Relaxed structures from a DFT study of OSiO adsorbed on Ni-terminated δ-Ni2Si(100) (axes b < a < c)

They can include metastable forms and reference structures, such as a clean host or a free molecule. Learned potentials proposed many of the starting structures, and made any amorphous part.

A slab (Ni48O2Si25), relaxed in rev-vdW-DF2 with the first 32 atoms held:
75
Lattice="10.2355 0 0 -0.551 10.2207 0 0 0 22.5" pbc="T T F"
Ni 0.311 1.679 6
Ni 7.85 4.234 6
Ni 5.154 6.789 6
Ni 2.457 9.344 6
Ni 4.737 0.949 6.646
Ni 2.041 3.504 6.646
Ni 9.58 6.059 6.646
Ni 6.883 8.614 6.646
Si 9.008 0.055 6.872
Si 6.311 2.61 6.872
Si 3.615 5.165 6.872
Si 0.918 7.72 6.872
Si 2.542 1.332 7.232
Si -0.155 3.887 7.232
Si 7.384 6.443 7.232
Si 4.687 8.998 7.232
Ni 8.507 2.226 7.459
Ni 5.81 4.782 7.459
Ni 3.114 7.337 7.459
Ni 0.417 9.892 7.459
Ni 6.777 0.401 8.104
Ni 4.081 2.956 8.104
Ni 1.384 5.511 8.104
Ni 8.923 8.067 8.104
Ni 0.762 2.154 8.508
Ni 8.3 4.709 8.508
Ni 5.604 7.264 8.508
Ni 2.907 9.819 8.508
Ni 9.268 0.329 9.154
Ni 6.571 2.884 9.154
Ni 3.874 5.439 9.154
Ni 1.178 7.994 9.154
Si 7.133 8.878 9.265
Si 4.996 1.213 9.389
Si 2.298 3.777 9.35
Si 9.838 6.334 9.372
Si 8.727 2.484 9.784
Si 6.026 5.016 9.783
Si 3.337 7.57 9.779
Si 0.657 10.129 9.786
Ni 2.772 1.571 9.929
Ni 0.075 4.137 9.928
Ni 7.619 6.694 9.924
Ni 4.932 9.233 9.954
Ni 7.184 0.855 10.542
Ni 4.48 3.354 10.528
Ni 1.774 5.949 10.535
Ni 9.357 8.5 10.545
Ni 0.34 1.726 11.037
Ni 7.89 4.34 11.046
Ni 5.218 6.851 11.029
Ni 2.517 9.373 11.046
Ni 6.918 8.619 11.487
Ni 4.732 0.823 11.643
Ni 2.001 3.479 11.578
Ni 9.52 6.098 11.633
Si 9.021 0.1 12.101
Ni 8.457 2.271 12.203
Ni 5.728 4.696 12.154
Ni 3.08 7.289 12.175
Ni 0.443 9.878 12.2
Si 2.542 1.32 12.261
Si 6.21 2.501 12.256
Si -0.185 3.915 12.257
Si 3.517 5.083 12.267
Si 7.335 6.387 12.301
Si 0.851 7.659 12.338
Si 4.73 8.86 12.376
Ni 6.853 0.385 12.915
Ni 4.031 2.901 12.896
Ni 1.34 5.48 12.911
Ni 8.874 8.223 12.93
O 6.711 6.443 13.921
O 5.535 8.952 13.994
Si 7.004 8.089 14.158

A slab (Ni48O2Si25), relaxed in rev-vdW-DF2 with the first 32 atoms held:
75
Lattice="10.2355 0 0 -0.551 10.2207 0 0 0 22.5" pbc="T T F"
Ni 0.311 1.679 6
Ni 7.85 4.234 6
Ni 5.154 6.789 6
Ni 2.457 9.344 6
Ni 4.737 0.949 6.646
Ni 2.041 3.504 6.646
Ni 9.58 6.059 6.646
Ni 6.883 8.614 6.646
Si 9.008 0.055 6.872
Si 6.311 2.61 6.872
Si 3.615 5.165 6.872
Si 0.918 7.72 6.872
Si 2.542 1.332 7.232
Si -0.155 3.887 7.232
Si 7.384 6.443 7.232
Si 4.687 8.998 7.232
Ni 8.507 2.226 7.459
Ni 5.81 4.782 7.459
Ni 3.114 7.337 7.459
Ni 0.417 9.892 7.459
Ni 6.777 0.401 8.104
Ni 4.081 2.956 8.104
Ni 1.384 5.511 8.104
Ni 8.923 8.067 8.104
Ni 0.762 2.154 8.508
Ni 8.3 4.709 8.508
Ni 5.604 7.264 8.508
Ni 2.907 9.819 8.508
Ni 9.268 0.329 9.154
Ni 6.571 2.884 9.154
Ni 3.874 5.439 9.154
Ni 1.178 7.994 9.154
Si 4.988 1.213 9.265
Si 2.3 3.768 9.389
Si 9.837 6.332 9.35
Si 7.142 8.889 9.373
Si 8.747 2.464 9.786
Si 6.031 5.039 9.784
Si 3.329 7.572 9.782
Si 0.641 10.126 9.779
Ni 0.076 4.127 9.929
Ni 7.614 6.692 9.929
Ni 4.923 9.249 9.925
Ni 2.788 1.568 9.955
Ni 7.213 0.835 10.546
Ni 4.488 3.411 10.542
Ni 1.784 5.909 10.528
Ni 9.313 8.505 10.535
Ni 0.373 1.708 11.046
Ni 7.88 4.282 11.037
Ni 5.194 6.896 11.046
Ni 2.522 9.408 11.029
Ni 4.774 0.955 11.488
Ni 2.037 3.378 11.644
Ni 9.541 6.035 11.579
Ni 6.824 8.654 11.634
Si 6.326 2.657 12.1
Ni 8.535 2.214 12.2
Ni 5.762 4.827 12.203
Ni 3.032 7.252 12.152
Ni 0.385 9.845 12.176
Si -0.152 3.877 12.261
Si 3.515 5.057 12.256
Si 7.355 6.471 12.257
Si 0.822 7.639 12.268
Si 4.638 8.943 12.302
Si 8.391 10.215 12.338
Si 2.585 1.194 12.375
Ni 6.731 0.559 12.93
Ni 4.158 2.941 12.917
Ni 1.336 5.457 12.897
Ni 8.88 8.037 12.911
O 4.017 9 13.923
O 3.392 1.288 13.993
Si 4.86 0.424 14.159

A slab (Ni48O2Si25), relaxed in rev-vdW-DF2 with the first 32 atoms held:
75
Lattice="10.2355 0 0 -0.551 10.2207 0 0 0 22.5" pbc="T T F"
Ni 0.311 1.679 6
Ni 7.85 4.234 6
Ni 5.154 6.789 6
Ni 2.457 9.344 6
Ni 4.737 0.949 6.646
Ni 2.041 3.504 6.646
Ni 9.58 6.059 6.646
Ni 6.883 8.614 6.646
Si 9.008 0.055 6.872
Si 6.311 2.61 6.872
Si 3.615 5.165 6.872
Si 0.918 7.72 6.872
Si 2.542 1.332 7.232
Si -0.155 3.887 7.232
Si 7.384 6.443 7.232
Si 4.687 8.998 7.232
Ni 8.507 2.226 7.459
Ni 5.81 4.782 7.459
Ni 3.114 7.337 7.459
Ni 0.417 9.892 7.459
Ni 6.777 0.401 8.104
Ni 4.081 2.956 8.104
Ni 1.384 5.511 8.104
Ni 8.923 8.067 8.104
Ni 0.762 2.154 8.508
Ni 8.3 4.709 8.508
Ni 5.604 7.264 8.508
Ni 2.907 9.819 8.508
Ni 9.268 0.329 9.154
Ni 6.571 2.884 9.154
Ni 3.874 5.439 9.154
Ni 1.178 7.994 9.154
Si 4.995 1.227 9.341
Si 2.295 3.779 9.345
Si 7.149 8.871 9.319
Si 9.828 6.333 9.397
Si 8.719 2.471 9.796
Si 6.037 5.014 9.775
Si 3.348 7.568 9.784
Si 0.651 10.143 9.775
Ni 2.77 1.577 9.924
Ni 0.071 4.138 9.937
Ni 4.939 9.249 9.886
Ni 7.606 6.682 9.986
Ni 4.473 3.371 10.521
Ni 1.787 5.959 10.539
Ni 9.357 8.505 10.488
Ni 7.185 0.83 10.605
Ni 0.341 1.74 11.04
Ni 5.223 6.821 11.049
Ni 2.518 9.381 11.018
Ni 7.9 4.298 11.061
Ni 4.728 0.913 11.575
Ni 2.016 3.488 11.576
Ni 6.889 8.6 11.563
Ni 9.48 6.061 11.657
Si 8.99 0.064 12.129
Ni 5.772 4.687 12.14
Ni 8.471 2.236 12.233
Ni 3.103 7.299 12.201
Si 0.885 7.641 12.233
Si 4.659 8.968 12.163
Ni 0.449 9.887 12.18
Si 2.545 1.333 12.258
Si 6.233 2.479 12.32
Si -0.171 3.9 12.27
Si 3.551 5.092 12.264
Si 7.271 6.423 12.476
Ni 8.969 8.183 12.825
Ni 4.045 2.918 12.901
Ni 1.354 5.478 12.905
Ni 6.72 0.294 13.053
O 6.772 6.767 14.117
Si 7.287 8.356 14.185
O 6.401 9.555 14.741

A slab (Ni48O2Si25), relaxed in rev-vdW-DF2 with the first 32 atoms held:
75
Lattice="10.2355 0 0 -0.551 10.2207 0 0 0 22.5" pbc="T T F"
Ni 0.311 1.679 6
Ni 7.85 4.234 6
Ni 5.154 6.789 6
Ni 2.457 9.344 6
Ni 4.737 0.949 6.646
Ni 2.041 3.504 6.646
Ni 9.58 6.059 6.646
Ni 6.883 8.614 6.646
Si 9.008 0.055 6.872
Si 6.311 2.61 6.872
Si 3.615 5.165 6.872
Si 0.918 7.72 6.872
Si 2.542 1.332 7.232
Si -0.155 3.887 7.232
Si 7.384 6.443 7.232
Si 4.687 8.998 7.232
Ni 8.507 2.226 7.459
Ni 5.81 4.782 7.459
Ni 3.114 7.337 7.459
Ni 0.417 9.892 7.459
Ni 6.777 0.401 8.104
Ni 4.081 2.956 8.104
Ni 1.384 5.511 8.104
Ni 8.923 8.067 8.104
Ni 0.762 2.154 8.508
Ni 8.3 4.709 8.508
Ni 5.604 7.264 8.508
Ni 2.907 9.819 8.508
Ni 9.268 0.329 9.154
Ni 6.571 2.884 9.154
Ni 3.874 5.439 9.154
Ni 1.178 7.994 9.154
Si 7.136 8.882 9.329
Si 4.997 1.217 9.351
Si 2.304 3.782 9.418
Si 9.834 6.333 9.351
Si 8.736 2.483 9.785
Si 6.005 5.036 9.792
Si 3.357 7.545 9.792
Si 0.661 10.134 9.785
Ni 2.772 1.57 9.938
Ni 0.07 4.13 9.938
Ni 7.619 6.694 9.945
Ni 4.926 9.246 9.946
Ni 7.206 0.849 10.519
Ni 4.493 3.318 10.511
Ni 1.724 5.943 10.512
Ni 9.347 8.519 10.519
Ni 0.39 1.762 11.038
Ni 5.304 6.947 11.043
Ni 7.807 4.336 11.071
Ni 2.561 9.307 11.071
Ni 4.73 0.882 11.595
Ni 9.513 6.049 11.595
Ni 6.952 8.688 11.582
Ni 2.055 3.519 11.674
Ni 5.561 4.744 12.13
Ni 3.09 7.086 12.131
Ni 8.506 2.252 12.165
Si 6.264 2.593 12.174
Si 0.904 7.672 12.175
Ni 0.443 9.892 12.165
Si 9.013 0.061 12.34
Si 2.566 1.296 12.262
Si -0.194 3.91 12.262
Si 7.439 6.518 12.38
Si 4.758 9.057 12.382
Ni 6.827 0.495 12.884
Ni 4.098 2.823 12.948
Ni 1.249 5.522 12.949
Ni 9.014 8.122 12.884
Si 3.387 4.926 13.016
Si 5.043 6.676 13.372
O 6.598 6.313 13.886
O 4.601 8.21 13.89

A slab (Ni48O2Si25), relaxed in rev-vdW-DF2 with the first 32 atoms held:
75
Lattice="10.2355 0 0 -0.551 10.2207 0 0 0 22.5" pbc="T T F"
Ni 0.311 1.679 6
Ni 7.85 4.234 6
Ni 5.154 6.789 6
Ni 2.457 9.344 6
Ni 4.737 0.949 6.646
Ni 2.041 3.504 6.646
Ni 9.58 6.059 6.646
Ni 6.883 8.614 6.646
Si 9.008 0.055 6.872
Si 6.311 2.61 6.872
Si 3.615 5.165 6.872
Si 0.918 7.72 6.872
Si 2.542 1.332 7.232
Si -0.155 3.887 7.232
Si 7.384 6.443 7.232
Si 4.687 8.998 7.232
Ni 8.507 2.226 7.459
Ni 5.81 4.782 7.459
Ni 3.114 7.337 7.459
Ni 0.417 9.892 7.459
Ni 6.777 0.401 8.104
Ni 4.081 2.956 8.104
Ni 1.384 5.511 8.104
Ni 8.923 8.067 8.104
Ni 0.762 2.154 8.508
Ni 8.3 4.709 8.508
Ni 5.604 7.264 8.508
Ni 2.907 9.819 8.508
Ni 9.268 0.329 9.154
Ni 6.571 2.884 9.154
Ni 3.874 5.439 9.154
Ni 1.178 7.994 9.154
Si 4.988 1.213 9.265
Si 2.299 3.768 9.388
Si 9.837 6.332 9.35
Si 7.142 8.889 9.372
Si 8.747 2.464 9.786
Si 6.031 5.039 9.784
Si 3.329 7.572 9.782
Si 0.641 10.126 9.779
Ni 0.075 4.127 9.929
Ni 7.614 6.692 9.928
Ni 4.923 9.249 9.925
Ni 2.787 1.568 9.955
Ni 7.212 0.835 10.546
Ni 4.488 3.41 10.542
Ni 1.784 5.909 10.528
Ni 9.313 8.505 10.535
Ni 0.373 1.708 11.046
Ni 7.879 4.282 11.037
Ni 5.193 6.896 11.046
Ni 2.522 9.407 11.028
Ni 4.774 0.954 11.488
Ni 2.037 3.378 11.643
Ni 9.54 6.035 11.578
Ni 6.824 8.654 11.633
Si 6.325 2.656 12.1
Ni 8.534 2.213 12.199
Ni 5.761 4.827 12.203
Ni 3.031 7.252 12.153
Ni 0.384 9.845 12.175
Si -0.153 3.876 12.261
Si 3.514 5.057 12.256
Si 7.354 6.471 12.257
Si 0.821 7.638 12.267
Si 4.639 8.943 12.301
Si 8.391 10.215 12.338
Si 2.585 1.194 12.376
Ni 6.73 0.559 12.931
Ni 4.158 2.941 12.916
Ni 1.335 5.457 12.897
Ni 8.879 8.036 12.911
O 4.015 8.999 13.921
O 3.39 1.287 13.994
Si 4.858 0.424 14.158
